Relaxed structures: amorphous Si65Sr16Ge10Mg9 oxide

A learned potential made each cell by melting and quenching, and DFT then relaxed it at 0 K.

A cell of the glass, with its volume free (Ge4Mg3O65Si24Sr6), relaxed in r2SCAN+rVV10:
102
Lattice="11.1361 0 0 0 11.1361 0 0 0 11.1361" pbc="T T T"
O 2.376 5.305 0.025
Si 10.972 8.798 0.236
O 8.057 0.76 0.448
O 0.158 7.231 0.407
O 1.98 2.628 0.532
O 9.474 9.407 0.708
O 1.19 9.664 0.705
O 3.935 10.093 0.653
Mg 9.66 1.898 0.784
Si 7.946 8.755 0.839
O 4.571 3.895 0.948
Ge 5.579 5.362 0.944
O 7.201 4.732 1.043
O 6.61 9.675 1.086
Sr 6.407 2.172 1.366
O 0.099 1.117 1.635
Si 5.149 9.964 1.736
O 3.038 7.195 1.776
Si 1.416 1.974 1.911
O 8.689 3.006 2.148
O 9.552 5.696 2.055
Mg 1.139 6.821 2.094
Si 8.387 4.564 2.203
O 8.105 7.875 2.197
O 5.496 6.362 2.338
O 5.145 0.287 2.503
O 2.704 1.145 2.505
Si 9.457 7.185 2.782
Si 4.256 7.333 2.792
O 10.766 8.093 2.77
O 4.809 8.856 2.838
O 1.075 3.088 3.067
Sr 10.023 10.838 3.326
Si 3.979 0.949 3.468
O 7.759 4.844 3.716
O 1.25 6.114 3.899
O 4.646 2.355 4.001
O 4.071 6.882 4.348
O 7.577 0.366 4.379
O 9.186 6.891 4.372
O 10.201 1.962 4.495
Si 0.458 2.685 4.542
O 0.974 10.301 4.612
O 3.534 0.021 4.706
Si 7.974 5.978 4.897
O 2.985 4.206 5.002
Sr 8.003 2.622 5.141
O 5.466 4.602 5.087
Si 1.671 5.166 5.089
O 6.642 6.852 5.171
Si 2.004 0.113 5.32
O 1.601 1.712 5.269
Si 4.365 3.401 5.266
Si 5.17 6.196 5.329
Sr 0.14 8.148 5.27
O 9.189 9.604 5.309
O 0.505 4.061 5.451
Si 8.048 10.657 5.666
O 8.459 5.206 6.212
O 1.906 6.127 6.421
O 8.685 0.793 6.621
O 4.467 2.718 6.703
O 6.874 10.121 6.693
O 4.546 6.424 6.801
O 2.175 11.097 6.96
Si 3.071 6.823 7.327
O 2.776 8.426 7.313
O 10.933 7.768 7.555
Sr 2.187 2.46 7.69
O 7.123 3.647 7.728
O 10.529 10.472 7.736
Si 8.165 4.832 7.797
Si 9.713 0.726 7.856
O 10.707 2.019 7.945
Ge 3.008 10.005 8.036
O 4.663 10.463 7.966
Si 6.168 9.886 8.116
Si 10.256 8.977 8.319
O 9.652 4.48 8.354
Mg 5.516 2.886 8.488
O 6.133 8.294 8.519
O 8.674 8.663 8.503
O 7.7 6.156 8.627
O 2.911 6.199 8.801
O 0.928 3.903 9.031
Si 10.583 3.289 9.056
Si 7.529 7.685 9.093
O 8.887 0.826 9.209
Sr 0.321 6.183 9.324
O 3.789 3.213 9.446
O 6.8 10.568 9.442
O 2.431 10.559 9.61
O 10.955 9.017 9.776
O 6.41 1.949 9.976
Si 7.512 0.776 10.055
O 2.855 8.22 10.32
O 10.003 3.023 10.485
Ge 3.373 6.595 10.489
O 5.098 6.287 10.66
O 7.655 7.77 10.72
Ge 3.127 3.69 10.947
Si 2.585 9.674 10.992

A cell of the glass, with its volume free (Ge3Mg4O64Si24Sr6), relaxed in r2SCAN+rVV10:
101
Lattice="11.2489 0 0 0 11.2489 0 0 0 11.2489" pbc="T T T"
Si 7.09 4.942 0.144
O 0.199 2.91 0.23
O 6.044 0.406 0.391
O 10.783 9.38 0.352
O 2.187 9.538 0.503
O 8.187 3.875 0.559
O 2.694 1.882 0.715
Ge 9.051 9.674 0.742
Si 0.789 10.308 0.771
O 7.079 6.27 1.144
Si 2.77 8.019 1.147
O 3.488 6.377 1.538
O 8.909 8.133 1.596
O 9.06 11.177 1.612
O 0.461 5.419 1.743
O 4.134 8.765 1.731
Si 5.961 0.708 1.932
Sr 9.928 3.595 2.094
Si 3.247 2.356 2.172
O 1.494 7.834 2.163
Si 7.947 7.014 2.25
O 0.69 10.94 2.269
O 4.727 1.727 2.399
O 3.451 3.925 2.434
O 7.223 1.276 2.805
Si 3.522 5.477 2.881
Si 0.942 6.454 2.867
O 5.557 10.649 2.866
O 8.821 5.887 3.034
Si 4.277 9.695 3.038
Si 8.71 0.559 3.083
O 2.183 1.754 3.252
O 6.992 7.799 3.318
O 2.997 10.577 3.396
Si 1.637 0.212 3.473
O 9.762 1.648 3.549
O 4.901 5.836 3.662
O 2.212 5.855 3.738
O 11.058 6.828 3.97
O 8.537 10.577 4.115
Ge 5.585 7.356 4.188
Si 9.839 5.804 4.333
O 4.512 8.732 4.331
O 10.259 4.293 4.498
O 0.905 0.088 4.89
Sr 5.439 1.417 5.007
Mg 9.815 2.574 5.325
O 7.856 2.582 5.509
O 9.035 6.409 5.597
O 6.191 4.585 5.741
Si 8.146 10.461 5.691
O 5.846 7.188 5.919
O 6.632 10.917 5.909
O 8.198 8.868 6.079
O 3.785 5.572 6.27
O 1.58 9.006 6.372
Ge 1.61 10.822 6.445
O 3.27 0.04 6.498
Si 7.111 3.484 6.547
Si 5.362 5.742 6.497
Si 8.972 7.608 6.641
O 9.278 11.176 6.567
O 1.294 6.386 6.854
Sr 4.983 9.681 7.109
O 10.349 2.24 7.171
O 5.913 2.575 7.228
Si 0.804 7.903 7.245
O 10.437 7.99 7.236
Si 2.616 5.617 7.395
Si 10.183 0.723 7.699
O 7.966 4.365 7.656
O 0.42 11.186 7.678
O 2.496 4.084 7.886
O 8.19 7.04 7.959
O 5.825 5.789 8.064
Si 7.405 5.695 8.442
O 3.241 6.579 8.562
O 5.669 0.311 8.766
Si 5.798 1.94 8.757
O 1.158 8.121 8.852
O 9.453 0.688 9.133
O 3.655 9.183 9.077
O 4.338 2.562 9.261
Si 2.893 3.313 9.271
Si 2.723 7.938 9.329
O 1.854 2.074 9.518
Sr 9.495 3.27 9.525
O 7.127 2.278 9.554
O 10.765 5.369 9.897
Mg 7.596 0.319 9.966
O 7.742 5.654 9.989
Sr 9.934 7.431 9.954
Sr 3.893 11.194 10.4
O 2.638 4.364 10.473
O 8.143 9.698 10.555
O 2.81 7.357 10.853
O 0.852 0.311 10.999
Si 1.29 1.853 11.034
Mg 3.987 5.603 11.032
O 5.57 4.634 11.095
Mg 0.795 4.828 11.147

A cell of the glass, with its volume free (Ge4Mg3O65Si24Sr6), relaxed in r2SCAN+rVV10:
102
Lattice="11.5744 0 0 0 11.5744 0 0 0 11.5744" pbc="T T T"
O 5.632 0.654 0.044
O 6.761 6.712 0.081
O 6.546 9.32 0.126
O 3.087 0.725 0.315
O 0.59 0.688 0.767
O 4.39 3.063 0.753
O 7.496 4.296 0.787
Sr 4.291 9.927 0.784
O 9.731 10.529 0.825
Si 10.601 0.306 1.122
Si 0.86 7.649 1.388
Si 1.978 0.857 1.528
Ge 9.526 8.859 1.495
O 9.565 1.507 1.669
O 0.119 6.198 1.746
O 11.275 8.724 1.912
O 2.184 8.129 2.141
O 2.147 2.367 2.161
O 9.152 7.156 2.203
Ge 3.717 3.139 2.431
Si 7.973 4.327 2.384
O 9.568 4.676 2.508
O 7.393 0.315 2.64
Si 10.316 6.127 2.617
O 8.239 9.374 2.665
O 2.436 11.422 2.694
O 11.082 11.357 2.749
Sr 6.561 7.415 2.779
O 5.63 9.811 2.773
Si 8.542 1.423 2.902
O 7.769 2.826 3.02
O 3.386 4.749 3.004
Si 7.061 10.384 3.157
O 6.973 5.162 3.297
O 4.521 2.207 3.642
Sr 1.217 9.61 3.854
Si 10.862 0.41 4.214
Mg 2.945 1.086 4.204
O 10.785 6.54 4.152
O 9.357 1.086 4.272
O 0.417 1.631 4.312
Si 2.98 4.835 4.618
O 1.763 5.911 4.788
O 7.215 10.324 4.808
O 2.257 3.335 4.981
O 11.349 4.197 5.009
Sr 6.294 3.555 5.132
O 5.946 7.852 5.141
Si 0.179 5.766 5.171
Si 0.688 2.9 5.261
O 10.991 10.89 5.345
O 4.282 5.125 5.472
Si 6.248 9.315 5.713
O 2.758 11.562 5.722
O 4.97 10.231 6.062
O 8.058 2.303 6.424
Mg 5.276 6.517 6.51
O 0.004 6.353 6.663
Sr 8.88 11.338 6.674
O 0.402 2.409 6.77
Si 3.754 10.992 6.822
O 7.196 9.169 7.035
O 6.562 5.231 7.362
O 4.457 0.63 7.744
Si 8.677 2.797 7.786
O 4.414 7.541 7.844
O 2.712 2.549 7.851
O 5.148 3.22 7.902
O 9.533 4.199 7.909
O 3.094 9.925 7.861
Si 1.182 2.904 8.094
O 1.089 4.505 8.217
Si 0.481 6.016 8.179
O 9.631 1.623 8.448
Si 4.13 2.062 8.355
Si 6.339 4.166 8.503
Si 4.076 8.852 8.646
Si 6.973 9.471 8.628
O 1.568 7.081 8.675
O 7.497 3.089 8.904
O 7.894 10.74 8.907
O 5.404 9.76 8.975
O 10.802 6.045 9.204
O 0.696 2.079 9.392
Si 9.752 4.848 9.403
O 7.367 8.108 9.438
Ge 10.601 1.995 9.908
O 4.126 2.29 10.006
O 5.961 4.686 10.097
O 8.43 5.466 10.088
O 3.41 8.55 10.148
Ge 2.27 7.183 10.292
O 10.24 3.649 10.393
Mg 4.113 4.305 10.748
O 2.99 5.735 10.823
O 10.159 0.784 11.002
Si 7.209 5.257 11.095
Si 7.414 8.151 11.061
Sr 7.81 11.491 11.146
O 0.993 7.733 11.342
Si 4.402 1.584 11.48
O 8.969 8.262 11.484

A cell of the glass, with its volume free (Ge4Mg3O65Si24Sr6), relaxed in r2SCAN+rVV10:
102
Lattice="11.3427 0 0 0 11.3427 0 0 0 11.3427" pbc="T T T"
Si 2.136 11.196 0.057
O 6.095 0.881 0.225
Ge 10.884 1.2 0.161
Si 5.502 8.206 0.317
Si 0.097 6.847 0.357
O 1.698 6.82 0.485
Si 6.918 10.802 0.535
O 6.581 7.056 0.729
O 4.056 7.711 0.841
O 3.946 2.356 0.876
O 5.858 9.641 0.983
O 11.102 2.736 1.077
O 5.972 4.41 1.221
O 10.667 11.231 1.234
O 8.306 5.34 1.701
Si 6.678 5.74 1.688
Si 2.709 7.349 1.695
O 2.225 11.297 1.675
O 10.732 6.983 1.829
O 7.794 11.162 1.892
O 8.719 2.31 2.436
O 2.033 8.704 2.359
Ge 9.708 5.8 2.617
Ge 10.457 2.725 2.689
O 2.878 6.169 2.719
Sr 9.96 9.741 2.787
Si 2.209 10.219 2.93
Si 7.999 0.941 3.06
O 6.123 6.256 3.115
Sr 3.563 1.817 3.171
O 10.604 4.424 3.194
O 6.491 1.32 3.601
O 0.799 10.598 3.745
O 0.105 1.854 3.803
O 3.449 10.577 3.821
O 9.28 6.896 3.925
O 8.935 0.354 4.194
Si 5.804 6.219 4.676
Si 0.576 0.577 4.752
O 2.995 3.521 4.867
Sr 2.215 5.709 4.905
O 8.336 4.732 5.111
O 4.468 6.984 5.13
Si 6.175 1.218 5.212
O 2.042 1.044 5.309
O 5.785 4.693 5.258
Si 8.497 6.354 5.251
O 4.593 1.301 5.373
O 7.043 7.029 5.368
Mg 3.394 10.862 5.819
O 10.953 0.163 5.926
O 7.118 2.432 5.866
O 6.755 11.199 5.87
Si 7.098 4.055 5.987
Mg 9.255 1.047 6.149
Ge 3.044 2.459 6.246
O 4.582 9.463 6.318
O 0.082 5.112 6.512
O 9.302 6.789 6.542
O 0.34 7.723 6.475
Si 4.328 7.942 6.496
O 10.23 2.655 6.765
O 1.825 9.983 6.774
O 2.788 7.477 6.857
Si 10.789 6.526 7.063
O 1.547 2.986 7.2
Si 1.575 8.51 7.246
O 4.452 3.047 7.335
Si 0.044 3.6 7.258
O 7.327 4.593 7.473
Si 6.936 10.959 7.491
O 3.259 0.937 7.61
O 5.253 7.292 7.661
O 8.429 0.164 7.768
Sr 0.851 0.56 7.985
O 6.844 9.426 8.025
O 5.846 0.641 8.17
Si 4.589 1.675 8.217
O 10.647 6.439 8.661
Si 6.294 8.04 8.658
O 1.276 8.35 8.832
O 11.212 3.925 8.879
O 7.438 6.901 8.888
Si 7.351 5.271 8.954
O 10.875 10.306 9.336
O 8.796 4.777 9.645
Si 10.381 5.118 9.562
Mg 9.126 11.112 9.55
O 4.593 2.188 9.774
O 6.251 4.625 9.879
O 5.503 8.318 10.05
Si 0.448 9.17 9.965
O 9.597 1.511 10.388
O 1.186 1.017 10.738
O 7.83 10.351 10.694
O 3.661 0.019 10.862
O 10.933 8.138 10.891
O 1.624 9.755 10.931
Sr 4.176 4.513 11.03
O 10.906 5.458 11.054
Si 4.559 1.335 11.174
Sr 7.748 3.094 11.324

A cell of the glass, with its volume free (Ge3Mg4O64Si24Sr6), relaxed in r2SCAN+rVV10:
101
Lattice="11.0925 0 0 0 11.0925 0 0 0 11.0925" pbc="T T T"
Si 3.659 3.664 0.044
O 4.45 10.633 0.055
Si 5.229 1.045 0.203
Si 4.268 6.611 0.182
O 3.163 7.776 0.333
O 9.246 1.868 0.42
O 4.092 2.116 0.526
Si 1.57 8.013 0.459
O 0.708 6.686 0.587
O 3.613 5.216 0.668
Mg 8.284 4.797 0.791
O 2.204 3.365 0.999
O 6.524 1.098 1.075
O 5.525 6.962 1.136
Ge 8.631 7.88 1.546
O 1.763 0.606 1.595
O 1.313 9.164 1.581
O 8.935 6.212 1.97
Mg 8.167 1.726 2.113
Si 1.835 2.225 2.071
O 7.534 3.674 2.172
O 8.649 10.901 2.173
Sr 0.432 5.08 2.439
O 0.398 2.628 2.614
Si 1.377 10.426 2.564
Si 5.901 7.181 2.664
O 7.193 8.156 2.704
O 9.737 8.605 2.752
O 5.095 3.511 3.174
Si 9.539 10.162 3.235
O 2.926 2.013 3.3
Si 6.569 4.198 3.328
O 11.076 10.8 3.316
O 6.465 5.824 3.377
O 4.557 7.642 3.429
O 2.417 10.156 3.778
O 1.921 6.895 3.897
Si 4.298 2.399 4.031
Mg 8.581 6.911 4.039
O 8.759 1.905 4.095
O 5.224 1.089 4.336
O 10.43 6.435 4.28
Si 3.455 7.126 4.474
O 1.616 4.135 4.681
Sr 0.17 1.996 4.819
O 7.14 3.882 4.822
O 9.055 10.143 4.791
Si 0.605 7.073 4.948
O 3.865 5.695 5.08
O 0.712 8.701 5.223
Si 2.149 9.479 5.241
Si 8.028 2.615 5.31
O 3.928 3.093 5.496
Si 2.921 4.42 5.51
O 3.287 8.352 5.549
O 7.892 7.838 5.602
Si 5.901 0.559 5.722
O 6.581 10.206 5.69
Si 8.026 9.401 5.806
O 6.974 1.693 6.215
O 0.83 6.284 6.349
O 2.29 10.711 6.292
O 9.167 3.161 6.358
O 4.687 0.643 6.822
O 10.062 0.856 6.996
O 2.721 4.71 7.146
O 0.444 2.874 7.362
O 8.614 9.632 7.362
Si 3.235 0.24 7.453
Si 9.976 2.413 7.545
Si 1.597 5.803 7.675
O 0.409 9.432 7.768
Sr 5.026 2.971 7.983
Ge 10.059 10.46 7.955
O 6.269 4.919 8.14
O 2.496 1.482 8.181
O 1.927 7.227 8.391
O 3.619 10.294 8.662
Ge 1.507 3.108 8.802
O 0.867 4.895 8.834
Sr 7.721 7.55 8.805
Si 0.615 8.166 8.774
O 9.334 2.717 8.979
O 10.396 7.268 8.959
O 6.206 9.435 9.316
O 5.563 0.94 9.607
O 3.019 3.541 9.586
Si 5.01 10.406 9.586
O 10.168 10.913 9.591
Si 6.031 5.174 9.689
O 4.936 6.448 9.814
O 0.517 2.339 10.094
Mg 10.835 5.833 10.208
O 1.124 8.825 10.192
Sr 1.569 0.099 10.291
O 5.278 3.899 10.426
O 7.403 5.612 10.413
Si 10.037 2.768 10.497
Sr 8.114 10.808 10.847
O 10.034 4.306 11.045
O 8.541 8.434 11.05

A cell of the glass, with its volume free (Ge4Mg3O65Si24Sr6), relaxed in r2SCAN+rVV10:
102
Lattice="11.4351 0 0 0 11.4351 0 0 0 11.4351" pbc="T T T"
O 0.42 1.365 0.005
O 7.385 7.014 0.048
O 4.639 7.953 0.106
Sr 0.997 6.061 0.444
Si 6.528 0.411 0.6
O 2.905 1.383 0.627
Sr 9.43 2.573 0.561
O 10.048 7.063 1.23
Si 1.426 1.29 1.296
O 7.007 1.568 1.673
O 6.088 10.711 1.675
O 9.885 0.7 1.765
O 9.291 9.555 2.068
O 1.397 11.311 2.094
O 1.096 2.6 2.167
Sr 7.848 5.922 2.186
O 9.173 3.924 2.423
Si 10.124 8.209 2.351
O 1.558 5.236 2.638
O 0.277 8.635 2.622
O 5.725 6.431 2.723
Si 9.412 11.055 2.791
Ge 6.532 0.391 3.072
Si 1.236 3.807 3.269
Ge 0.675 10.277 3.308
O 9.46 7.505 3.692
O 3.647 7.996 3.661
O 8.076 11.295 3.676
Si 9.665 3.811 3.921
Si 5.057 7.268 3.857
O 10.594 10.848 3.952
O 11.274 3.953 4.103
O 5.298 0.575 4.184
O 2.321 3.239 4.375
Sr 1.482 7.202 4.386
O 6.108 8.485 4.475
O 9.248 2.402 4.641
O 1.624 9.934 4.688
O 8.935 5.032 4.763
Sr 4.043 10.123 4.926
Ge 9.368 6.659 5.247
O 4.974 6.378 5.286
Si 2.794 3.785 5.807
O 2.585 5.402 5.816
Si 6.858 8.44 5.906
Si 9.596 1.889 6.116
O 10.841 6.845 6.1
O 7.921 7.222 6.102
O 7.644 9.83 6.116
O 4.357 3.565 6.153
Si 3.772 6.456 6.329
O 9.396 0.325 6.383
O 11.174 2.127 6.453
O 2.88 7.784 6.513
Sr 0.806 10.675 6.87
O 5.653 8.49 7.048
Si 8.835 10.391 7.039
O 1.96 3.19 7.07
O 3.185 11.105 7.051
O 8.76 2.749 7.174
O 10.071 9.418 7.246
O 5.131 1.477 7.676
Si 0.507 2.876 7.679
Ge 4.987 3.181 7.736
O 4.237 6.058 7.845
Mg 10.597 7.661 7.865
O 6.565 3.877 7.986
Si 4.17 0.263 8.144
O 11.186 4.179 8.255
Mg 2.466 7.445 8.411
Si 7.911 3.145 8.468
Si 5.343 9.026 8.544
O 8.179 10.745 8.493
O 0.848 8.449 8.569
O 5.337 10.623 8.604
O 0.655 1.704 8.8
O 4.055 3.781 9.104
O 3.818 8.691 9.193
O 7.611 1.81 9.346
O 10.024 6.407 9.282
O 8.799 4.074 9.444
Si 4.031 5.391 9.353
O 3.339 0.747 9.475
Si 10.277 4.814 9.493
O 6.338 8.284 9.563
Si 8.333 0.39 9.651
O 0.768 10.752 9.734
O 2.629 6.012 9.836
O 9.912 0.765 9.873
Si 0.095 0.767 9.989
Si 0.596 9.136 10.031
O 5.326 5.847 10.225
O 10.624 8.803 10.624
Si 5.962 7.242 10.799
Si 3.522 8.895 10.849
O 10.897 4.467 10.92
Mg 9.253 7.47 10.892
Si 3.798 0.551 11.01
O 1.903 8.573 10.958
O 7.717 11.333 11.048
O 5.336 0.997 11.118
O 3.686 10.4 11.34
